Relaxed point defects in Ag2Te3O8 (P-1)

Each is one defect in a periodic cell, named by the atoms that it adds and removes. Nearby atoms may have rearranged, and its site needn't be the most stable one. Unless it was free, the lattice is the bulk crystal's, which may come from another functional.

One interstitial Ag atom (Ag13O48Te18, charge -1), loosely relaxed in r2SCAN:
79
Lattice="3.5042 -6.3289 -7.1632 7.1426 -1.59 7.1634 -2.2932 -9.5056 7.1619" pbc="T T T"
O 3.88 -6.15 -5.269
Te 3.729 -7.174 -3.624
Ag 2.381 -11.03 -3.447
O 5.566 -6.855 -3.382
O 3.258 -5.398 -2.845
O 3.679 -8.178 -1.955
O 2.832 -12.441 -1.432
Te 3.528 -4.391 -1.182
O 1.512 -4.187 -1.159
O 5.788 -7.421 -0.405
O 3.334 -5.954 -0.157
O 0.636 -1.901 -0.089
Te 3.997 -7.829 0.018
O 4.656 -9.72 0.222
O 8.901 -8.415 0.282
O 2.206 -8.319 0.279
Te 0.615 -3.511 0.918
O 6.535 -11.588 1.078
Te 4.387 -11.445 1.093
O 2.584 -3.565 1.119
O 2.395 -11.062 1.339
O 5.126 -3.257 1.35
Ag 4.172 -14.816 1.448
Ag 0.28 -6.903 1.464
Ag 6.847 -6.862 1.501
O 4.286 -7.306 1.823
Te 7.697 -10.263 2.081
Te 3.785 -2.229 2.174
Te 1.065 -10.018 2.265
Ag 6.859 -13.536 2.467
Ag 0.297 -13.41 2.514
Ag 2.975 -5.512 2.507
O 0.733 -2.535 2.679
O 4.698 -10.94 2.849
O 9.048 -9.05 3.305
O 4.815 -14.156 3.433
O 2.088 -8.861 3.399
Te 4.255 -8.692 3.541
O 7.569 -6.101 3.458
O 0.76 -6.047 3.45
O 7.648 -11.369 3.64
O 0.865 -11.265 3.671
O 3.607 -3.375 3.665
O -0.659 -8.378 3.819
O 6.201 -8.387 3.829
O 3.81 -6.978 4.42
O 7.635 -14.944 4.482
Ag 8.151 -3.947 4.583
Ag 5.344 -11.976 4.728
Ag 1.552 -3.816 4.789
Te 4.598 -15.273 4.932
Te 7.419 -7.29 4.914
Te 0.702 -7.177 4.994
O 4.123 -9.741 5.289
Ag 1.57 -10.508 5.627
Ag 4.264 -2.65 5.641
O 3.274 -14.182 5.723
Ag 8.115 -10.462 5.665
O 6.084 -6.304 5.858
O 1.992 -5.833 5.871
O 5.797 -13.89 6.012
Te 4.025 -6.02 6.103
Te 7.754 -13.918 6.238
O -0.497 -9.012 6.82
O 6.235 -9.125 6.894
O 4.976 -11.466 7.141
Te -2.263 -9.514 7.141
O 7.789 -15.53 7.245
Te 4.425 -9.526 7.161
O 3.867 -7.602 7.173
O 2.63 -9.953 7.508
O 6.909 -13.202 8.193
Te 4.893 -13.024 8.239
O 5.603 -4.925 8.492
O 4.723 -9.252 9.11
O 5.175 -11.99 9.883
O 2.835 -10.636 10.511
Te 4.659 -10.272 10.759
O 4.552 -11.339 12.382

One interstitial Ag atom (Ag13O48Te18, charge -3), loosely relaxed in r2SCAN:
79
Lattice="3.5042 -6.3289 -7.1632 7.1426 -1.59 7.1634 -2.2932 -9.5056 7.1619" pbc="T T T"
O 3.716 -5.657 -5.379
Te 3.79 -7.042 -3.636
O 5.728 -6.708 -3.326
O 3.352 -5.356 -2.73
O 3.643 -8.071 -1.882
O 2.734 -12.748 -1.548
Ag 7.468 -8.823 -1.483
O 1.524 -4.224 -1.298
Te 3.536 -4.401 -1.002
O 5.781 -7.53 -0.267
O 4.481 -9.855 -0.048
Te 3.964 -7.909 -0.009
Te 10.572 -7.915 -0.007
O 3.416 -5.997 0.038
O 2.172 -8.34 0.351
O 8.761 -8.345 0.382
O 0.691 -1.781 0.504
O 6.463 -11.52 1.016
Te 4.435 -11.412 1.056
O 2.483 -3.746 1.074
Te 0.404 -3.572 1.166
O 5.018 -3.227 1.165
O 2.374 -11.189 1.305
Ag 7.056 -6.823 1.422
Ag 3.964 -14.693 1.48
Ag 0.149 -6.904 1.453
O 4.27 -7.639 1.931
Te 3.682 -2.275 2.093
Te 1.03 -10.168 2.166
Te 7.756 -9.916 2.265
Ag 6.943 -13.265 2.429
Ag 0.143 -13.445 2.484
Ag 2.87 -5.588 2.534
O 4.704 -10.362 2.697
O 0.677 -3.123 2.94
O 2.384 -9.036 3.332
O 4.659 -13.842 3.448
O 8.807 -8.752 3.384
O 0.85 -6.374 3.419
O 7.398 -5.97 3.455
O 0.98 -11.352 3.641
Te 4.195 -8.647 3.585
O 3.648 -3.454 3.601
O 7.533 -11.109 3.717
O -0.43 -8.735 3.728
O 6.014 -8.333 3.805
Ag 5.673 -4.378 4.059
O 7.492 -14.359 4.225
O 3.664 -7 4.477
Ag 5.473 -11.777 4.621
Ag 1.287 -4.177 4.709
Te 4.658 -15.065 4.878
Ag -0.977 -11.656 4.852
Te 0.575 -7.559 4.87
Te 7.363 -7.109 4.979
O 4.113 -9.714 5.212
O 6.782 -2.292 5.378
Ag 1.634 -10.624 5.602
Ag 8.242 -10.457 5.664
O 6.012 -6.049 5.74
O 3.311 -14.2 5.912
Te 7.909 -13.859 5.958
O 5.822 -13.598 6.114
O 1.805 -5.918 6.057
Te 3.722 -5.93 6.232
O 7.554 -15.613 6.676
O -0.57 -9.039 6.76
O 6.182 -8.972 6.793
O 5.005 -11.361 7.109
Te 4.411 -9.469 7.161
O 3.837 -7.546 7.238
O 2.611 -9.909 7.4
Te 4.927 -13.018 8.059
O 6.874 -13.104 8.417
O 5.543 -4.709 8.577
O 4.745 -9.327 9.035
O 4.939 -12.097 9.865
O 2.628 -10.659 10.386
Te 4.528 -10.387 10.738

One interstitial Te atom (Ag12O48Te19, charge +2), loosely relaxed in r2SCAN:
79
Lattice="3.5042 -6.3289 -7.1632 7.1426 -1.59 7.1634 -2.2932 -9.5056 7.1619" pbc="T T T"
O 3.453 -6.099 -5.257
O 5.431 -6.408 -3.672
Te 3.549 -7.157 -3.599
O 3.233 -5.521 -2.681
O 3.845 -8.261 -2.12
O 2.892 -12.631 -1.288
O 1.396 -4.203 -1.105
Te 3.205 -4.335 -0.535
O 6.007 -6.02 -0.185
O 4.621 -9.824 -0.016
Te 10.454 -7.96 -0.039
Te 3.872 -7.91 0.05
O 8.612 -8.236 0.205
O 2.112 -8.485 0.266
O 2.934 -5.918 0.433
Te 4.462 -11.418 1
Te 0.202 -3.457 1.044
O 2.513 -3.338 0.986
O 6.481 -11.613 1.16
O 2.36 -11.255 1.394
O 5.103 -3.237 1.376
Ag 0.529 -7.016 1.45
Ag 6.671 -6.749 1.751
O 4.325 -7.733 2.06
Te 3.813 -2.093 2.165
Te 1.023 -10.282 2.3
Te 7.526 -10.209 2.271
O 4.584 -13.699 2.522
Ag 9.234 -5.655 2.531
O 0.723 -2.331 2.538
Ag 7.018 -13.525 2.573
O 4.734 -10.458 2.74
Ag 3.23 -5.46 2.77
Te 2.875 -13.974 3.21
O 8.872 -9.149 3.441
O 2.396 -9.102 3.464
O 0.892 -6.147 3.492
Te 4.235 -8.785 3.644
O 3.509 -3.252 3.628
O 7.414 -11.387 3.728
O 7.318 -6.102 3.718
O 0.933 -11.468 3.774
O -0.664 -8.453 3.932
O 6.09 -8.504 3.929
O 7.708 -14.847 4.444
O 3.798 -7.085 4.536
Ag 1.338 -4.01 4.615
Ag 5.415 -11.951 4.722
Ag 8.138 -3.881 4.701
Te 0.755 -7.306 4.947
O 3.617 -13.743 4.987
Te 7.316 -7.338 5.125
O 4.18 -9.838 5.281
Te 4.772 -15.289 5.509
Ag 1.775 -10.779 5.628
Ag 4.245 -2.734 5.567
Ag 8.139 -10.663 5.659
O 1.937 -5.982 6.002
O 6.023 -6.375 6.127
Te 8.102 -13.966 6.15
O 5.911 -13.921 6.183
Te 3.946 -6.09 6.215
O -0.689 -9.372 6.789
O 6.313 -9.091 6.848
O 7.226 -3.61 6.993
O 7.877 -15.496 7.228
O 5.131 -11.455 7.221
Te 4.555 -9.553 7.193
O 3.804 -7.696 7.257
O 2.775 -10.125 7.471
Ag 1.065 -8.634 7.838
Te 4.911 -12.985 8.346
O 6.92 -13.156 8.472
O 5.451 -4.907 8.639
O 4.879 -9.274 9.108
O 5.103 -12 10.007
O 2.816 -10.442 10.401
Te 4.656 -10.254 10.76
O 4.302 -11.245 12.364

One interstitial Te atom (Ag12O48Te19, charge +4), loosely relaxed in r2SCAN:
79
Lattice="3.5042 -6.3289 -7.1632 7.1426 -1.59 7.1634 -2.2932 -9.5056 7.1619" pbc="T T T"
O 3.802 -6.148 -5.222
Te 3.722 -7.211 -3.615
O 5.567 -6.879 -3.329
O 3.213 -5.517 -2.729
O 3.669 -8.208 -1.953
Te 3.494 -4.489 -1.099
O 1.411 -4.39 -1.051
O 5.728 -7.477 -0.258
O 0.658 -1.924 -0.135
O 4.471 -9.821 -0.026
Te 3.934 -7.911 -0.018
O 3.352 -6.013 0.05
O 8.894 -8.505 0.245
O 2.139 -8.42 0.222
Te 0.675 -3.535 0.867
Te 4.318 -11.376 1.031
O 6.424 -11.486 1.137
O 2.586 -3.558 1.083
Ag 0.567 -7.062 1.183
O 2.317 -11.225 1.332
O 5.022 -3.103 1.276
Ag 3.908 -14.659 1.564
Ag 6.729 -6.827 1.587
O 4.131 -7.697 1.94
Te 0.964 -10.223 2.249
Te 3.629 -2.137 2.176
Te 7.657 -10.206 2.272
Ag 6.479 -13.601 2.4
Ag 0.171 -13.567 2.583
Ag 3.754 -5.444 2.608
O 4.651 -10.431 2.713
O 0.71 -2.534 2.656
O 9.027 -9.13 3.35
O 2.271 -9.147 3.351
O 1.091 -6.32 3.366
O 7.453 -6.111 3.541
O 4.598 -14.034 3.563
Te 4.113 -8.747 3.575
O -0.756 -8.156 3.583
Te -0.969 -6.186 3.614
O 3.597 -3.373 3.591
O 7.594 -11.473 3.652
O 0.743 -11.383 3.693
O 5.919 -8.315 3.802
O 7.817 -14.875 4.361
O 3.465 -7.159 4.485
Ag 5.355 -11.859 4.644
Ag 7.982 -4.011 4.605
Ag 1.607 -3.811 4.723
Te 4.526 -15.244 4.998
Te 7.264 -7.276 5.004
Te 1.504 -7.245 5.065
O 4.087 -9.776 5.2
O -0.423 -6.164 5.408
Ag 8.276 -10.731 5.585
Ag 4.287 -2.703 5.6
Ag 1.413 -10.596 5.668
O 3.236 -14.227 5.944
O 6.023 -6.177 5.927
O 5.801 -13.787 6.01
O 2.023 -5.726 6.025
Te 7.625 -13.829 6.537
Te 4.228 -5.657 6.684
O 6.152 -9.017 6.839
O -0.561 -8.959 6.875
O 4.897 -11.368 7.117
Te 4.355 -9.419 7.125
Te 7.138 -1.61 7.157
O 7.617 -15.574 7.278
O 3.89 -7.438 7.325
O 2.547 -9.786 7.38
Te 4.631 -12.905 8.17
O 6.909 -13.192 8.25
O 5.35 -4.959 8.298
O 4.561 -9.27 9.07
O 5.082 -11.978 9.847
O 2.676 -10.578 10.569
Te 4.517 -10.331 10.696
O 4.596 -11.305 12.33

One interstitial Te atom (Ag12O48Te19, charge -2), loosely relaxed in r2SCAN:
79
Lattice="3.5042 -6.3289 -7.1632 7.1426 -1.59 7.1634 -2.2932 -9.5056 7.1619" pbc="T T T"
O 3.791 -6.116 -5.243
Te 3.754 -7.175 -3.609
O 5.557 -6.754 -3.364
O 3.245 -5.443 -2.754
O 3.748 -8.177 -1.945
Te 3.601 -4.386 -1.15
O 2.887 -12.733 -1.041
O 1.497 -4.423 -1.003
O 5.978 -7.506 -0.432
O 0.521 -1.979 -0.152
O 4.57 -9.808 -0.096
Te 4.191 -7.868 -0.061
O 3.752 -5.907 -0.038
O 2.306 -8.107 0.221
O 8.835 -8.47 0.396
Te 0.77 -3.522 0.915
O 2.676 -3.398 0.949
Te 4.368 -11.358 1.015
O 2.287 -10.948 1.114
O 6.389 -11.597 1.282
Ag 4.041 -14.778 1.501
Ag 7.155 -7.096 1.543
O 5.166 -3.161 1.572
O 4.575 -7.734 1.817
Te 1.373 -6.995 1.815
Te 0.781 -10.316 2.083
Te 7.721 -10.368 2.258
Te 3.823 -1.95 2.29
Ag 6.694 -13.619 2.409
Ag 0.134 -13.599 2.532
Ag 3.343 -5.239 2.459
O 4.515 -10.431 2.689
O 0.81 -2.472 2.656
O 1.961 -8.516 2.88
O 4.693 -13.993 3.436
O 9.076 -9.099 3.395
O 1.076 -11.369 3.597
Te 4.22 -8.65 3.599
O 7.486 -6.227 3.602
O 0.587 -6.222 3.673
O 3.509 -3.199 3.684
O 7.638 -11.493 3.756
O 6.115 -8.546 3.858
O -0.532 -8.59 4.123
O 4.033 -6.473 4.226
O 7.876 -14.889 4.406
Ag 1.426 -4.057 4.49
Ag 5.378 -11.866 4.644
Ag 8.311 -4.116 4.75
Te 4.664 -15.128 4.944
Te 7.319 -7.407 5.055
Te 0.662 -7.408 5.178
O 4.041 -10.171 5.298
Ag 1.504 -10.596 5.635
O 3.321 -14.018 5.742
Ag 4.174 -2.677 5.707
O 5.947 -13.802 5.846
Ag 7.749 -10.51 5.814
O 6.081 -6.375 6.037
Te 3.971 -5.967 6.034
O 1.967 -5.818 5.96
Te 7.918 -13.973 6.129
O 6.146 -9.156 6.709
O 3.665 -7.758 6.669
O -0.533 -9.153 6.899
O 7.705 -15.595 7.139
Te 4.37 -9.606 7.097
Te 7.092 -1.646 7.151
O 2.573 -10.061 7.527
O 5.108 -11.439 7.553
O 6.954 -13.379 8.258
Te 4.781 -13.134 8.365
O 5.583 -5.003 8.572
O 4.616 -8.977 8.899
Ag 5.922 -7.197 8.91
O 5.268 -12.611 10.085
O 2.585 -10.369 10.654
Te 4.719 -10.339 10.771
O 4.406 -11.353 12.453

One interstitial Te atom (Ag12O48Te19, charge -4), loosely relaxed in r2SCAN:
79
Lattice="3.5042 -6.3289 -7.1632 7.1426 -1.59 7.1634 -2.2932 -9.5056 7.1619" pbc="T T T"
O 3.899 -5.785 -5.378
Te 3.751 -7.182 -3.637
O 5.662 -6.826 -3.274
O 3.303 -5.46 -2.791
O 3.723 -8.214 -1.907
O 1.532 -4.366 -1.198
Te 3.563 -4.374 -1.16
O 2.882 -12.716 -1.087
O 5.941 -7.521 -0.38
O 4.596 -9.821 -0.056
Te 4.13 -7.891 -0.066
O 3.63 -5.958 -0.089
O 0.717 -1.876 0.038
O 2.246 -8.174 0.246
O 8.94 -8.45 0.407
O 2.788 -3.554 0.781
Te 0.838 -3.563 0.948
Te 4.453 -11.412 1.01
O 6.386 -11.674 1.217
O 2.306 -10.966 1.153
Ag 4.091 -14.818 1.495
Ag 7.057 -7.022 1.507
O 5.225 -3.152 1.549
O 4.478 -7.717 1.826
Te 1.223 -7.047 1.783
Te 0.811 -10.353 2.108
Ag 6.579 -13.617 2.439
Te 7.746 -10.208 2.37
Ag 3.212 -5.316 2.432
Te 3.842 -2.06 2.363
Ag 0.103 -13.62 2.52
O 4.554 -10.445 2.684
O 1.156 -2.892 2.674
O 1.949 -8.478 2.897
O 4.634 -14.038 3.492
O 7.446 -6.219 3.532
O 1.089 -11.385 3.64
O 8.736 -9.035 3.569
Te 4.165 -8.662 3.577
O 0.521 -6.244 3.633
O 3.706 -3.348 3.738
O 7.535 -11.473 3.751
O 6.056 -8.504 3.819
O -0.537 -8.597 4.064
O 3.974 -6.5 4.208
Ag 5.27 -11.876 4.64
Ag 1.453 -4.076 4.573
Ag 8.238 -4.058 4.768
Te 4.631 -15.218 4.974
Te 7.305 -7.394 5
Te 0.634 -7.421 5.155
O 3.944 -10.19 5.342
Ag 1.425 -10.597 5.736
O 5.972 -13.703 5.835
Ag 7.796 -10.55 5.815
Ag 4.266 -2.723 5.771
O 3.344 -14.134 5.87
O 1.953 -5.816 5.93
O 6.054 -6.322 5.957
Te 3.965 -5.963 6.017
Te 7.886 -13.904 6.072
O 6.123 -9.151 6.602
O 3.656 -7.748 6.654
O -0.43 -9.084 6.765
O 7.641 -15.576 6.948
Te 4.373 -9.582 7.103
Te -2.254 -9.475 7.15
O 5.148 -11.406 7.568
O 2.599 -10.02 7.632
O 6.988 -13.391 8.256
Te 4.822 -13.122 8.336
O 5.698 -4.824 8.753
O 4.718 -8.9 8.878
Ag 5.723 -6.986 9.027
O 5.303 -12.575 10.059
O 2.573 -10.421 10.679
Te 4.723 -10.321 10.751
O 4.366 -8.515 11.502
O 4.502 -11.379 12.435

One interstitial Te atom (Ag12O48Te19, charge +3, atomic moments summing to 0.9 μB), loosely relaxed in r2SCAN:
79
Lattice="3.5042 -6.3289 -7.1632 7.1426 -1.59 7.1634 -2.2932 -9.5056 7.1619" pbc="T T T"
O 3.781 -6.141 -5.207
Te 3.712 -7.21 -3.605
O 5.556 -6.875 -3.331
O 3.191 -5.518 -2.718
O 3.666 -8.205 -1.944
Te 3.478 -4.491 -1.087
O 1.393 -4.408 -1.032
O 5.73 -7.48 -0.262
O 0.657 -1.957 -0.068
O 4.472 -9.824 -0.026
Te 3.935 -7.917 -0.015
O 3.364 -6.021 0.053
O 2.14 -8.424 0.226
O 8.846 -8.525 0.353
Te 0.685 -3.576 0.908
Te 4.316 -11.384 1.025
O 6.416 -11.489 1.136
O 2.584 -3.62 1.113
Ag 0.586 -7.058 1.21
O 2.32 -11.242 1.348
O 5.035 -3.104 1.267
Ag 3.909 -14.676 1.53
Ag 6.732 -6.822 1.583
O 4.145 -7.707 1.933
Te 0.938 -10.266 2.241
Te 3.656 -2.134 2.183
Te 7.661 -10.208 2.265
Ag 6.502 -13.615 2.395
Ag 0.13 -13.593 2.538
Ag 3.83 -5.434 2.615
O 4.647 -10.442 2.707
O 0.694 -2.548 2.687
O 2.267 -9.147 3.335
O 1.159 -6.189 3.349
O 9.017 -9.141 3.374
O 4.588 -14.029 3.528
O 7.452 -6.129 3.544
Te 4.105 -8.755 3.574
O -0.624 -8.025 3.551
Te -0.972 -6.12 3.597
O 3.623 -3.363 3.607
O 7.579 -11.466 3.655
O 0.754 -11.408 3.705
O 5.919 -8.332 3.791
O 7.855 -14.691 4.418
O 3.485 -7.155 4.463
Ag 5.339 -11.849 4.647
Ag 7.991 -4.029 4.65
Ag 1.596 -3.813 4.698
Te 4.52 -15.231 4.969
Te 7.246 -7.296 5.007
Te 1.495 -7.195 5.002
O 4.099 -9.781 5.201
O -0.372 -6.065 5.388
Ag 8.24 -10.719 5.598
Ag 1.439 -10.589 5.661
Ag 4.233 -2.679 5.658
O 3.217 -14.22 5.899
O 6.003 -6.176 5.894
O 5.813 -13.762 5.974
O 2.061 -5.713 6.014
Te 7.651 -13.855 6.454
Te 4.215 -5.647 6.671
O 6.174 -8.995 6.815
O -0.61 -8.975 6.872
Te 4.377 -9.409 7.14
O 7.564 -15.606 7.192
O 4.951 -11.35 7.165
Te 7.094 -1.653 7.171
O 3.881 -7.426 7.284
O 2.565 -9.793 7.373
Te 4.67 -12.94 8.155
O 6.898 -13.232 8.253
O 5.344 -4.985 8.316
O 4.58 -9.202 9.053
O 5.078 -12.101 9.86
O 2.613 -10.532 10.533
Te 4.518 -10.377 10.716
O 4.49 -11.442 12.421

One interstitial Te atom (Ag12O48Te19, charge -1, atomic moments summing to 0.8 μB), loosely relaxed in r2SCAN:
79
Lattice="3.5042 -6.3289 -7.1632 7.1426 -1.59 7.1634 -2.2932 -9.5056 7.1619" pbc="T T T"
O 3.799 -6.147 -5.264
Te 3.724 -7.199 -3.626
O 5.54 -6.806 -3.388
O 3.245 -5.463 -2.753
O 3.694 -8.189 -1.947
O 2.897 -12.685 -1.118
Te 3.584 -4.425 -1.136
O 1.49 -4.425 -1.044
O 5.936 -7.542 -0.442
O 4.502 -9.841 -0.108
Te 4.149 -7.9 -0.066
O 0.6 -1.985 -0.116
O 3.685 -5.95 -0.008
O 2.255 -8.145 0.215
O 8.861 -8.512 0.365
Te 0.677 -3.573 0.919
Te 4.336 -11.374 1.034
O 2.604 -3.59 1.076
O 6.373 -11.582 1.206
O 2.302 -11.011 1.201
Ag 3.938 -14.739 1.529
Ag 7.058 -7.058 1.496
O 5.177 -3.131 1.565
Te 1.27 -7.065 1.722
O 4.5 -7.763 1.807
Te 0.761 -10.412 2.144
Te 7.688 -10.354 2.172
Te 3.794 -1.966 2.283
Ag 0.136 -13.673 2.502
Ag 3.267 -5.286 2.48
O 4.544 -10.471 2.712
O 0.744 -2.529 2.666
O 1.918 -8.428 2.869
O 4.702 -14 3.444
O 9.044 -9.102 3.363
O 7.498 -6.208 3.518
Te 4.223 -8.687 3.618
O 0.586 -6.22 3.584
O 7.647 -11.512 3.669
O 1.082 -11.38 3.704
O 3.509 -3.203 3.685
O 6.092 -8.528 3.84
O -0.563 -8.536 4.047
O 4.071 -6.467 4.14
O 7.85 -14.858 4.402
Ag 1.412 -4.023 4.527
Ag 5.351 -11.934 4.635
Ag 8.274 -4.104 4.75
Te 4.648 -15.171 4.928
Te 7.351 -7.36 4.995
Te 0.67 -7.401 5.152
O 4.259 -10.093 5.335
O 3.293 -14.08 5.742
Ag 1.713 -10.559 5.673
Ag 7.708 -10.532 5.678
Ag 4.204 -2.679 5.686
O 1.998 -5.863 5.845
O 5.921 -13.834 5.883
O 6.095 -6.304 5.928
Te 4.024 -5.936 5.958
Te 7.877 -13.984 6.155
O 3.788 -7.721 6.613
O 6.354 -9.129 6.778
O -0.527 -9.12 6.876
O 7.703 -15.621 7.128
Te 7.109 -1.664 7.116
Te 4.544 -9.518 7.157
O 5.205 -11.393 7.59
O 2.746 -9.978 7.554
O 6.983 -13.43 8.285
Te 4.78 -13.091 8.36
O 5.533 -5.047 8.543
O 4.828 -8.819 8.922
Ag 3.07 -7.403 9.293
O 5.333 -12.555 10.063
Ag 5.791 -6.786 10.131
O 2.512 -10.338 10.62
Te 4.706 -10.29 10.732
O 4.433 -11.354 12.414

One interstitial Te atom (Ag12O48Te19, charge -3, atomic moments summing to 0.8 μB), loosely relaxed in r2SCAN:
79
Lattice="3.5042 -6.3289 -7.1632 7.1426 -1.59 7.1634 -2.2932 -9.5056 7.1619" pbc="T T T"
O 3.92 -5.809 -5.41
Te 3.734 -7.165 -3.634
O 5.657 -6.805 -3.342
O 3.282 -5.409 -2.751
O 3.715 -8.208 -1.9
O 2.873 -12.692 -1.169
O 1.511 -4.351 -1.175
Te 3.549 -4.391 -1.107
O 5.943 -7.542 -0.4
O 4.557 -9.847 -0.067
Te 4.139 -7.913 -0.063
O 3.627 -5.981 -0.042
O 0.744 -1.892 0.064
O 2.229 -8.179 0.234
O 8.948 -8.489 0.392
Te 4.456 -11.438 1.005
O 2.653 -3.713 0.987
Te 0.67 -3.578 0.985
O 6.388 -11.68 1.136
O 2.318 -11.003 1.234
Ag 4.034 -14.772 1.482
Ag 7.036 -7.017 1.478
O 5.173 -3.154 1.481
Te 1.212 -7.086 1.705
O 4.453 -7.739 1.814
Te 0.781 -10.413 2.124
Te 7.728 -10.213 2.287
Te 3.788 -2.069 2.307
Ag 0.114 -13.669 2.506
Ag 3.23 -5.352 2.471
O 4.638 -10.495 2.691
O 0.938 -2.858 2.722
O 1.88 -8.432 2.863
O 4.721 -14.012 3.447
O 8.711 -9.114 3.542
O 7.458 -6.205 3.482
Te 4.183 -8.729 3.595
O 0.553 -6.246 3.56
O 7.558 -11.533 3.655
O 1.058 -11.359 3.712
O 3.63 -3.326 3.703
O 6.029 -8.502 3.858
O -0.58 -8.548 4.005
O 3.951 -6.536 4.178
O 7.813 -14.839 4.347
Ag 5.305 -11.913 4.633
Ag 1.418 -4.064 4.593
Ag 8.227 -4.04 4.768
Te 4.628 -15.207 4.915
Te 7.335 -7.333 4.983
Te 0.619 -7.45 5.132
O 4.169 -10.086 5.337
Ag 1.617 -10.562 5.728
Ag 7.801 -10.545 5.685
Ag 4.256 -2.683 5.727
O 3.308 -14.131 5.786
O 5.936 -13.711 5.884
O 6.058 -6.257 5.878
O 1.95 -5.859 5.886
Te 3.973 -5.933 5.983
Te 7.843 -13.922 6.105
O -0.435 -9.071 6.726
O 6.313 -9.137 6.711
O 3.769 -7.712 6.655
O 7.621 -15.602 6.95
Te -2.254 -9.495 7.119
Te 4.523 -9.519 7.152
O 5.192 -11.393 7.57
O 2.732 -9.971 7.592
O 6.988 -13.444 8.283
Te 4.788 -13.11 8.313
O 5.618 -4.901 8.66
O 4.859 -8.831 8.908
Ag 3.122 -7.388 9.35
O 5.266 -12.572 10.037
Ag 5.801 -6.694 10.214
O 2.525 -10.433 10.624
Te 4.679 -10.297 10.714
O 4.491 -11.387 12.412

One interstitial O atom (Ag12O49Te18, charge +2), loosely relaxed in r2SCAN:
79
Lattice="3.5042 -6.3289 -7.1632 7.1426 -1.59 7.1634 -2.2932 -9.5056 7.1619" pbc="T T T"
O 3.785 -6.018 -5.216
Te 3.779 -7.155 -3.633
O 5.592 -6.785 -3.41
O 3.211 -5.475 -2.691
O 3.781 -8.216 -1.999
O 2.698 -12.565 -1.367
Te 3.637 -4.512 -1.072
O 1.098 -3.995 -1.062
O 5.771 -7.462 -0.256
O 4.604 -9.873 -0.054
Te 1.288 -15.723 0.004
Te 3.993 -7.969 -0.034
O 3.407 -6.038 0.02
O 0.845 -1.689 0.009
O 2.216 -8.475 0.145
O 8.977 -8.422 0.188
Te 0.605 -3.405 0.809
O 6.602 -11.516 1.038
O 0.505 -5.281 0.97
Te 4.473 -11.396 1.083
O 2.524 -3.585 1.058
O 2.446 -11.208 1.318
O 5.092 -3.305 1.409
Ag 4.093 -14.67 1.612
Ag 6.797 -6.856 1.596
O 4.159 -7.741 1.91
Te 7.884 -10.228 2.001
Ag -0.317 -6.74 2.01
Te 1.066 -10.18 2.129
Te 3.695 -2.321 2.262
Ag 0.216 -13.465 2.494
Ag 6.821 -13.424 2.48
Ag 2.956 -5.598 2.48
O 0.714 -2.556 2.621
O 4.827 -10.413 2.731
O 9.095 -9.067 3.316
O 7.763 -11.399 3.465
O 2.447 -9.25 3.469
O -0.83 -8.13 3.478
O 7.544 -6.068 3.531
O 4.768 -13.984 3.557
O 0.789 -11.37 3.567
Te 4.24 -8.732 3.573
O 0.751 -6.074 3.588
O 6.076 -8.285 3.673
O 3.427 -3.511 3.69
O 3.565 -7.091 4.384
O 7.474 -14.972 4.49
Ag 1.153 -4.044 4.567
Ag 8.052 -3.917 4.555
Ag 5.639 -11.801 4.694
Te 4.664 -15.156 5.003
Te 7.294 -7.201 5.005
Te 0.573 -7.3 5.108
O 4.464 -9.698 5.254
Ag 8.455 -10.734 5.436
Ag 1.576 -10.742 5.456
Ag 4.302 -2.767 5.62
O 5.801 -6.34 5.728
O 3.257 -14.143 5.882
Te 3.861 -6.074 6.035
O 1.767 -6.021 6.012
Te 7.812 -13.9 6.145
O 5.767 -13.797 6.057
O -0.466 -8.778 6.95
O 4.87 -11.42 7.133
O 3.707 -7.618 7.149
O 7.688 -15.466 7.224
O 2.477 -10.013 7.219
Te 4.261 -9.518 7.184
O 6.066 -9.024 7.365
Te 4.843 -12.956 8.239
O 6.957 -13.006 8.211
O 5.781 -4.895 8.187
O 4.13 -9.312 9.142
O 5.12 -11.937 9.882
O 2.718 -10.879 10.817
Te 4.493 -10.288 10.752
O 4.878 -11.236 12.366
